Relaxed surfaces of CsGe2Al7Si9Th6 (P-6m2)

Miller indices refer to the conventional cell with roughly a = 4.2 Å, c = 37.0 Å. A slab's termination, or an adsorbate's site, needn't be the most stable one. Unless it was free, the lattice is the bulk crystal's, which may come from another functional.

A (0001) slab (14 Al, 2 Cs, 4 Ge, 18 Si and 12 Th atoms), relaxed in r2SCAN:
50
Lattice="4.1816 0 0 0 7.2427 0 0 0 53.3863" pbc="T T F"
Cs 0 7.204 8.497
Ge 0 2.433 10.92
Ge 2.091 6.023 10.97
Al 2.091 1.229 11.633
Al 0 4.814 11.617
Al 0 2.407 13.468
Al 2.091 6.044 13.503
Si 2.091 1.212 14.326
Si 0 4.826 14.31
Th 0 0.001 16.221
Th 2.091 3.624 16.222
Si 2.091 1.207 18.235
Si 0 2.415 18.177
Si 0 4.828 18.234
Si 2.091 6.037 18.178
Th 0 0.003 20.204
Th 2.091 3.624 20.203
Si 2.091 1.209 22.428
Al 0 2.415 22.394
Si 0 4.831 22.428
Al 2.091 6.036 22.394
Th 0 0.001 24.582
Th 2.091 3.622 24.583
Al 2.091 1.207 26.693
Si 0 2.417 26.693
Al 0 4.829 26.693
Si 2.091 6.038 26.693
Th 0 0.001 28.803
Th 2.091 3.622 28.804
Si 2.091 1.209 30.958
Al 0 2.415 30.992
Si 0 4.831 30.958
Al 2.091 6.037 30.992
Th 0 0.003 33.184
Th 2.091 3.624 33.183
Si 2.091 1.207 35.152
Si 0 2.416 35.209
Si 0 4.829 35.151
Si 2.091 6.036 35.21
Th 0 0.003 37.164
Th 2.091 3.622 37.165
Si 2.091 1.204 39.076
Si 0 4.834 39.061
Al 0 2.423 39.883
Al 2.091 6.028 39.919
Al 2.091 1.192 41.77
Al 0 4.85 41.753
Ge 0 2.401 42.416
Ge 2.091 6.054 42.466
Cs 2.091 3.582 44.89

A (0001) slab with Cs beyond the crystal's formula (7 Al, 2 Cs, 2 Ge, 9 Si and 6 Th atoms), relaxed in r2SCAN:
26
Lattice="4.1816 0 0 -2.0908 3.6213 0 0 0 53.3863" pbc="T T F"
Cs 0 0 8.474
Ge 0 2.414 10.98
Al 2.091 1.207 11.697
Al 0 2.414 13.541
Si 2.091 1.207 14.303
Th 0 0 16.234
Si 2.091 1.207 18.226
Si 0 2.414 18.186
Th 0 0 20.201
Si 2.091 1.207 22.422
Al 0 2.414 22.403
Th 0 0 24.584
Al 2.091 1.207 26.693
Si 0 2.414 26.693
Th 0 0 28.802
Si 2.091 1.207 30.964
Al 0 2.414 30.983
Th 0 0 33.186
Si 2.091 1.207 35.161
Si 0 2.414 35.2
Th 0 0 37.152
Si 2.091 1.207 39.083
Al 0 2.414 39.845
Al 2.091 1.207 41.689
Ge 0 2.414 42.406
Cs 0 0 44.912

A (0001) slab with Al5Cs3Si9Th6 beyond the crystal's formula (26 Al, 6 Cs, 6 Ge, 36 Si and 24 Th atoms), relaxed in r2SCAN:
98
Lattice="4.1816 0 0 0 7.2427 0 0 0 90.3925" pbc="T T F"
Cs 2.091 1.746 7.999
Cs 0 5.312 10.449
Ge 0 1.829 10.847
Al 2.091 0.901 11.841
Al 0 2.462 13.354
Al 2.091 6.147 13.583
Si 0 4.897 14.204
Si 2.091 1.325 14.387
Th 0 0.083 16.237
Th 2.091 3.747 16.225
Si 0 2.513 18.167
Si 0 4.928 18.244
Si 2.091 6.141 18.195
Si 2.091 1.314 18.251
Th 0 0.104 20.218
Th 2.091 3.724 20.212
Si 2.091 1.313 22.437
Al 0 2.518 22.404
Si 0 4.933 22.434
Al 2.091 6.139 22.406
Th 0 0.104 24.589
Th 2.091 3.725 24.59
Al 2.091 1.312 26.7
Si 0 2.521 26.702
Al 0 4.932 26.7
Si 2.091 6.142 26.702
Th 0 0.105 28.811
Th 2.091 3.726 28.811
Si 2.091 1.314 30.965
Al 0 2.52 30.999
Si 0 4.935 30.965
Al 2.091 6.141 30.999
Th 0 0.108 33.189
Th 2.091 3.729 33.189
Si 2.091 1.312 35.158
Si 0 2.521 35.213
Si 0 4.933 35.158
Si 2.091 6.142 35.213
Th 0 0.107 37.168
Th 2.091 3.729 37.168
Si 2.091 1.314 39.072
Si 0 4.935 39.073
Al 0 2.52 39.899
Al 2.091 6.142 39.899
Al 2.091 1.317 41.754
Al 0 4.939 41.754
Ge 0 2.524 42.434
Ge 2.091 6.145 42.434
Cs 0 0.11 45.196
Cs 2.091 3.731 45.196
Ge 0 2.524 47.959
Ge 2.091 6.145 47.958
Al 2.091 1.317 48.638
Al 0 4.939 48.638
Al 0 2.52 50.494
Al 2.091 6.142 50.493
Si 2.091 1.314 51.32
Si 0 4.935 51.32
Th 0 0.107 53.224
Th 2.091 3.729 53.224
Si 2.091 1.312 55.235
Si 0 2.521 55.179
Si 0 4.933 55.235
Si 2.091 6.142 55.179
Th 0 0.108 57.203
Th 2.091 3.729 57.203
Si 2.091 1.314 59.427
Al 0 2.52 59.394
Si 0 4.935 59.428
Al 2.091 6.141 59.394
Th 0 0.105 61.581
Th 2.091 3.726 61.581
Al 2.091 1.312 63.692
Si 0 2.521 63.69
Al 0 4.932 63.692
Si 2.091 6.142 63.69
Th 0 0.104 65.803
Th 2.091 3.725 65.803
Si 2.091 1.313 67.956
Al 0 2.518 67.989
Si 0 4.933 67.959
Al 2.091 6.139 67.986
Th 0 0.104 70.175
Th 2.091 3.724 70.18
Si 2.091 1.314 72.142
Si 0 4.928 72.149
Si 0 2.513 72.225
Si 2.091 6.141 72.198
Th 0 0.083 74.156
Th 2.091 3.747 74.168
Si 2.091 1.325 76.005
Si 0 4.897 76.188
Al 2.091 6.147 76.81
Al 0 2.462 77.038
Al 2.091 0.901 78.551
Ge 0 1.829 79.546
Cs 0 5.312 79.944
Cs 2.091 1.746 82.394

A (0001) slab with Al5Si9Th6 beyond the crystal's formula (12 Al, 1 Cs, 2 Ge, 18 Si and 12 Th atoms), relaxed in r2SCAN:
45
Lattice="4.1816 0 0 -2.0908 3.6213 0 0 0 79.7975" pbc="T T F"
Al 0 2.414 8.521
Si 2.091 1.207 8.847
Th 0 0 10.965
Si 2.091 1.207 12.93
Si 0 2.414 12.901
Th 0 0 14.913
Si 2.091 1.207 17.131
Al 0 2.414 17.121
Th 0 0 19.3
Al 2.091 1.207 21.407
Si 0 2.414 21.406
Th 0 0 23.516
Si 2.091 1.207 25.678
Al 0 2.414 25.7
Th 0 0 27.894
Si 2.091 1.207 29.87
Si 0 2.414 29.918
Th 0 0 31.881
Si 2.091 1.207 33.786
Al 0 2.414 34.61
Al 2.091 1.207 36.466
Ge 0 2.414 37.141
Cs 0 0 39.899
Ge 0 2.414 42.656
Al 2.091 1.207 43.332
Al 0 2.414 45.187
Si 2.091 1.207 46.011
Th 0 0 47.916
Si 2.091 1.207 49.928
Si 0 2.414 49.879
Th 0 0 51.903
Si 2.091 1.207 54.12
Al 0 2.414 54.097
Th 0 0 56.282
Al 2.091 1.207 58.39
Si 0 2.414 58.392
Th 0 0 60.498
Si 2.091 1.207 62.666
Al 0 2.414 62.677
Th 0 0 64.885
Si 2.091 1.207 66.868
Si 0 2.414 66.897
Th 0 0 68.833
Si 2.091 1.207 70.951
Al 0 2.414 71.277

A (0001) slab with Al3Ge2Si9Th6 beyond the crystal's formula (10 Al, 1 Cs, 4 Ge, 18 Si and 12 Th atoms), relaxed in r2SCAN:
45
Lattice="4.1816 0 0 -2.0908 3.6213 0 0 0 79.7975" pbc="T T F"
Ge 0 2.414 8.021
Si 2.091 1.207 8.949
Th 0 0 10.9
Si 0 2.414 12.844
Si 2.091 1.207 12.938
Th 0 0 14.905
Si 2.091 1.207 17.115
Al 0 2.414 17.095
Th 0 0 19.272
Al 2.091 1.207 21.387
Si 0 2.414 21.39
Th 0 0 23.5
Si 2.091 1.207 25.658
Al 0 2.414 25.684
Th 0 0 27.879
Si 2.091 1.207 29.854
Si 0 2.414 29.902
Th 0 0 31.864
Si 2.091 1.207 33.77
Al 0 2.414 34.597
Al 2.091 1.207 36.45
Ge 0 2.414 37.131
Cs 0 0 39.899
Ge 0 2.414 42.666
Al 2.091 1.207 43.348
Al 0 2.414 45.2
Si 2.091 1.207 46.028
Th 0 0 47.934
Si 2.091 1.207 49.944
Si 0 2.414 49.896
Th 0 0 51.919
Si 2.091 1.207 54.139
Al 0 2.414 54.114
Th 0 0 56.298
Al 2.091 1.207 58.411
Si 0 2.414 58.408
Th 0 0 60.526
Si 2.091 1.207 62.683
Al 0 2.414 62.703
Th 0 0 64.893
Si 2.091 1.207 66.859
Si 0 2.414 66.954
Th 0 0 68.897
Si 2.091 1.207 70.848
Ge 0 2.414 71.777
